Relaxed structures: P43212 Cu2S(100) on F-43m CdTe(110)

2 cells of Cu2S(100) on 3 of CdTe(110), with [010] along [1-1-2]; the film is strained by +1.7% and +0.7% in the plane and −1.8% along its normal. The learned potential PET-MAD placed the film on the substrate, for up to three pairs of terminations. DFT then relaxed up to 6 Å on each side of the interface, with the rest of the substrate held and the rest of the film rigid, and the same atoms of each slab alone.

The interface (30 Cd, 96 Cu, 48 S and 30 Te atoms), relaxed in r2SCAN+rVV10:
204
Lattice="4.6152 6.5269 0 -9.2304 6.5269 0 0 0 60.48" pbc="T T F"
Te -4.618 5.041 6.922
Te -0.002 5.041 6.922
Te -4.618 11.568 6.922
Cd -2.311 3.733 7.728
Cd 2.304 3.733 7.728
Cd -2.311 10.26 7.728
Cd -4.616 6.459 9.342
Cd -0.001 6.459 9.342
Cd -4.616 12.986 9.342
Te -6.926 8.105 9.47
Te -2.31 8.105 9.47
Te 2.305 8.106 9.47
Cd -2.308 3.264 11.732
Cd 2.308 3.264 11.732
Te -4.615 4.895 11.732
Te 0 4.895 11.732
Cd -2.308 9.79 11.732
Te -4.615 11.422 11.732
Cd 0 0 14.04
Te -2.308 1.632 14.04
Cd -4.615 6.527 14.04
Cd 0 6.527 14.04
Te -6.923 8.159 14.04
Te -2.308 8.159 14.04
Cd -2.308 3.264 16.348
Cd 2.308 3.264 16.348
Te -4.615 4.895 16.348
Te 0 4.895 16.348
Cd -2.308 9.79 16.348
Te -4.615 11.422 16.348
Cd 0 0 18.655
Te -2.308 1.632 18.655
Cd -4.615 6.527 18.655
Cd 0 6.527 18.655
Te -6.923 8.159 18.655
Te -2.308 8.159 18.655
Cd -2.308 3.264 20.963
Cd 2.308 3.263 20.963
Te -4.615 4.895 20.963
Te 0 4.895 20.963
Cd -2.308 9.79 20.963
Te -4.615 11.422 20.963
Cd 0 0 23.271
Te -2.308 1.632 23.271
Cd -4.615 6.527 23.271
Cd 0 6.527 23.271
Te -6.923 8.159 23.271
Te -2.308 8.159 23.271
Cd 2.245 3.396 25.421
Te -0.145 4.816 25.492
Cd -2.247 9.877 25.504
Te -4.617 11.403 25.535
Te -4.547 4.925 25.65
Cd -2.376 3.011 25.809
Cd 0.169 6.817 27.352
Cd -4.768 7.019 27.559
Te -2.212 8.19 27.725
Cd 0.027 0.042 27.759
Te -7.145 8.46 27.79
Te -2.257 1.621 28.283
S -3.335 11.473 29.674
Cu -2.184 9.541 29.919
S -5.017 7.625 30.345
Cu -5.871 5.394 30.365
Cu -7.238 7.877 30.389
Cu -4.772 9.961 30.544
S -1.112 7.823 31.22
S -3.861 4.458 31.3
S 0.105 1.548 31.514
S 2.633 4.613 31.512
Cu -3.256 8.122 31.605
Cu -8.218 5.879 31.779
Cu 0.643 8.801 32.163
Cu -2.135 5.842 32.277
Cu 3.032 6.716 32.318
Cu -1.481 10.39 32.303
Cu 0.729 3.593 32.36
Cu -4.697 6.293 32.406
Cu -6.191 9.066 32.398
Cu -1.474 8.057 33.437
Cu -3.782 4.289 33.545
Cu -8.113 7.799 33.491
Cu -5.549 11.158 33.562
S -0.543 5.003 33.665
Cu -3.973 9.17 33.748
S -3.11 11.233 33.681
S 1.944 8.157 33.808
S -5.611 7.599 33.99
Cu -0.813 2.871 34.306
Cu 1.411 6.009 34.256
Cu -3.356 6.772 34.536
Cu -1.362 10.28 34.903
Cu -7.946 5.888 35.648
Cu -5.638 9.151 35.648
S 0.512 1.505 35.655
S -4.066 4.812 35.655
Cu -1.796 4.841 35.682
S 2.82 4.768 35.655
S -1.759 8.075 35.655
Cu 0.512 8.104 35.682
Cu 0.932 3.67 36.31
Cu 3.239 6.934 36.31
Cu -5.624 5.829 36.976
Cu -3.317 9.093 36.976
Cu -3.696 3.661 37.591
S -0.596 4.784 37.615
Cu -1.388 6.924 37.591
Cu -7.513 7.987 37.619
S -5.246 8.003 37.609
S 1.712 8.048 37.615
Cu -5.206 11.25 37.619
S -2.939 11.267 37.609
Cu -1.031 2.628 38.285
Cu 1.276 5.891 38.285
Cu -3.696 6.994 38.941
Cu -1.388 10.258 38.941
Cu -7.946 5.888 39.546
Cu -5.638 9.151 39.546
S 0.512 1.505 39.553
S -4.066 4.812 39.553
Cu -1.796 4.841 39.58
S 2.82 4.768 39.553
S -1.759 8.075 39.553
Cu 0.512 8.104 39.58
Cu 0.932 3.67 40.208
Cu 3.239 6.934 40.208
Cu -5.624 5.829 40.874
Cu -3.317 9.093 40.874
Cu -3.696 3.661 41.489
S -0.596 4.784 41.513
Cu -1.388 6.924 41.489
Cu -7.513 7.987 41.517
S -5.246 8.003 41.507
S 1.712 8.048 41.513
Cu -5.206 11.25 41.517
S -2.939 11.267 41.507
Cu -1.031 2.628 42.183
Cu 1.276 5.891 42.183
Cu -3.696 6.994 42.839
Cu -1.388 10.258 42.839
Cu -7.946 5.888 43.444
Cu -5.638 9.151 43.444
S 0.512 1.505 43.451
S -4.066 4.812 43.452
Cu -1.796 4.841 43.478
S 2.82 4.768 43.451
S -1.759 8.075 43.452
Cu 0.512 8.104 43.478
Cu 0.932 3.67 44.106
Cu 3.239 6.934 44.106
Cu -5.624 5.829 44.772
Cu -3.317 9.093 44.772
Cu -3.696 3.661 45.387
S -0.596 4.784 45.411
Cu -1.388 6.924 45.387
Cu -7.513 7.987 45.415
S -5.246 8.003 45.405
S 1.712 8.048 45.411
Cu -5.206 11.25 45.415
S -2.939 11.267 45.405
Cu -1.031 2.628 46.081
Cu 1.276 5.891 46.081
Cu -3.696 6.994 46.737
Cu -1.388 10.258 46.737
S 0.512 1.505 47.349
S -4.066 4.812 47.35
S 2.82 4.768 47.349
Cu -7.946 5.888 47.342
S -1.759 8.075 47.35
Cu -5.638 9.151 47.342
Cu -1.796 4.841 47.376
Cu 0.512 8.104 47.376
Cu 0.793 3.694 47.854
Cu 3.101 6.957 47.854
Cu -5.617 5.92 48.654
Cu -3.31 9.184 48.654
Cu -7.585 8.087 49.233
Cu -5.277 11.351 49.233
S -2.562 1.834 49.301
S -0.254 5.098 49.301
S -5.205 8.076 49.339
S -2.897 11.339 49.339
Cu -3.613 3.897 49.37
Cu -1.306 7.161 49.37
Cu -0.537 2.939 50.146
Cu 1.771 6.203 50.146
Cu -3.524 7.186 50.593
Cu -1.216 10.449 50.593
Cu -1.904 4.998 50.821
Cu -8.549 6.223 50.769
Cu 0.403 8.261 50.821
Cu -6.242 9.486 50.769
S -4.129 5.156 51.329
S -1.821 8.419 51.329
S 0.999 1.798 51.431
S 3.307 5.062 51.431
Cu -1.17 1.051 51.847
Cu 1.138 4.314 51.847
Cu -3.312 3.483 52.399
Cu -1.004 6.747 52.399
Cu -0.873 3.332 52.811
Cu 1.434 6.596 52.811
S -2.406 1.938 53.587
S -0.099 5.202 53.587

The strained slab of P43212 Cu2S(100) alone (96 Cu and 48 S atoms), relaxed in r2SCAN+rVV10:
144
Lattice="4.6152 6.5269 0 -9.2304 6.5269 0 0 0 38.4" pbc="T T F"
S -3.171 11.617 7.187
S -5.407 7.939 7.504
Cu -5.696 5.579 8.044
Cu -2.232 9.811 7.956
Cu -4.8 10.169 7.97
Cu -7.471 7.357 8.162
S -1.363 7.908 8.746
Cu -3.622 8.006 8.815
S -3.824 4.57 8.966
S 2.599 4.652 9.008
S -0.033 1.604 9.116
Cu -3.484 11.836 9.424
Cu -6.168 8.86 9.635
Cu 0.372 8.757 9.834
Cu 0.764 3.582 9.927
Cu -2.12 5.917 9.887
Cu 3.073 6.67 9.942
Cu -1.262 10.68 10.122
Cu -4.585 6.271 10.245
Cu -1.84 8.182 10.935
Cu -8.112 7.708 10.983
Cu -5.99 10.933 11.093
Cu -3.442 4.119 11.21
S -0.544 5.015 11.248
Cu -4.207 9.085 11.168
S 1.858 8.177 11.361
S -3.108 10.999 11.429
S -5.793 7.562 11.544
Cu -0.852 2.857 11.831
Cu 1.391 6.027 11.864
Cu -3.432 6.827 12.348
Cu -1.241 10.19 12.558
S 0.507 1.492 13.238
S -4.072 4.799 13.238
S 2.815 4.755 13.238
Cu -7.951 5.874 13.231
S -1.764 8.062 13.238
Cu -5.644 9.138 13.231
Cu -1.801 4.827 13.265
Cu 0.506 8.091 13.265
Cu 0.926 3.657 13.893
Cu 3.234 6.92 13.893
Cu -5.63 5.816 14.559
Cu -3.322 9.079 14.559
Cu -3.701 3.647 15.174
S -0.601 4.771 15.198
Cu -1.394 6.911 15.174
Cu -7.519 7.973 15.201
S -5.252 7.99 15.192
S 1.706 8.034 15.198
Cu -5.211 11.237 15.201
S -2.944 11.253 15.192
Cu -1.037 2.615 15.868
Cu 1.271 5.878 15.868
Cu -3.701 6.981 16.524
Cu -1.394 10.244 16.524
S 0.507 1.492 17.136
S -4.072 4.799 17.136
S 2.815 4.755 17.136
Cu -7.951 5.874 17.129
S -1.764 8.062 17.136
Cu -5.644 9.138 17.129
Cu -1.801 4.827 17.163
Cu 0.506 8.091 17.163
Cu 0.926 3.657 17.791
Cu 3.234 6.92 17.791
Cu -5.63 5.816 18.457
Cu -3.322 9.079 18.457
Cu -3.701 3.647 19.072
S -0.601 4.771 19.096
Cu -1.394 6.911 19.072
Cu -7.519 7.973 19.099
S -5.252 7.99 19.09
S 1.706 8.034 19.096
Cu -5.211 11.237 19.099
S -2.944 11.253 19.09
Cu -1.037 2.615 19.766
Cu 1.271 5.878 19.766
Cu -3.701 6.981 20.422
Cu -1.394 10.244 20.422
S 0.507 1.492 21.034
S -4.072 4.799 21.034
S 2.815 4.755 21.034
Cu -7.951 5.874 21.027
S -1.764 8.062 21.034
Cu -5.644 9.138 21.027
Cu -1.801 4.827 21.061
Cu 0.506 8.091 21.061
Cu 0.926 3.657 21.689
Cu 3.234 6.92 21.689
Cu -5.63 5.816 22.355
Cu -3.322 9.079 22.355
Cu -3.701 3.647 22.97
S -0.601 4.771 22.994
Cu -1.394 6.911 22.97
Cu -7.519 7.973 22.998
S -5.252 7.99 22.988
S 1.706 8.034 22.994
Cu -5.211 11.237 22.998
S -2.944 11.253 22.988
Cu -1.037 2.615 23.664
Cu 1.271 5.878 23.664
Cu -3.701 6.981 24.32
Cu -1.394 10.244 24.32
S 0.507 1.492 24.932
S -4.072 4.799 24.932
S 2.815 4.755 24.932
Cu -7.951 5.874 24.925
S -1.764 8.062 24.932
Cu -5.644 9.138 24.925
Cu -1.801 4.827 24.959
Cu 0.506 8.091 24.959
Cu 0.788 3.68 25.436
Cu 3.095 6.944 25.436
Cu -5.623 5.907 26.237
Cu -3.315 9.17 26.237
Cu -7.59 8.074 26.815
Cu -5.283 11.337 26.815
S -2.567 1.821 26.884
S -0.26 5.084 26.884
S -5.211 8.062 26.922
S -2.903 11.326 26.922
Cu -3.619 3.884 26.953
Cu -1.311 7.147 26.953
Cu -0.542 2.926 27.729
Cu 1.765 6.189 27.729
Cu -3.529 7.172 28.176
Cu -1.221 10.436 28.176
Cu -1.91 4.984 28.404
Cu -8.555 6.21 28.352
Cu 0.398 8.248 28.404
Cu -6.247 9.473 28.352
S -4.134 5.142 28.912
S -1.827 8.406 28.912
S 0.993 1.785 29.014
S 3.301 5.048 29.014
Cu -1.175 1.037 29.43
Cu 1.132 4.301 29.43
Cu -3.317 3.47 29.982
Cu -1.01 6.733 29.982
Cu -0.879 3.319 30.394
Cu 1.429 6.582 30.394
S -2.412 1.925 31.17
S -0.104 5.188 31.17
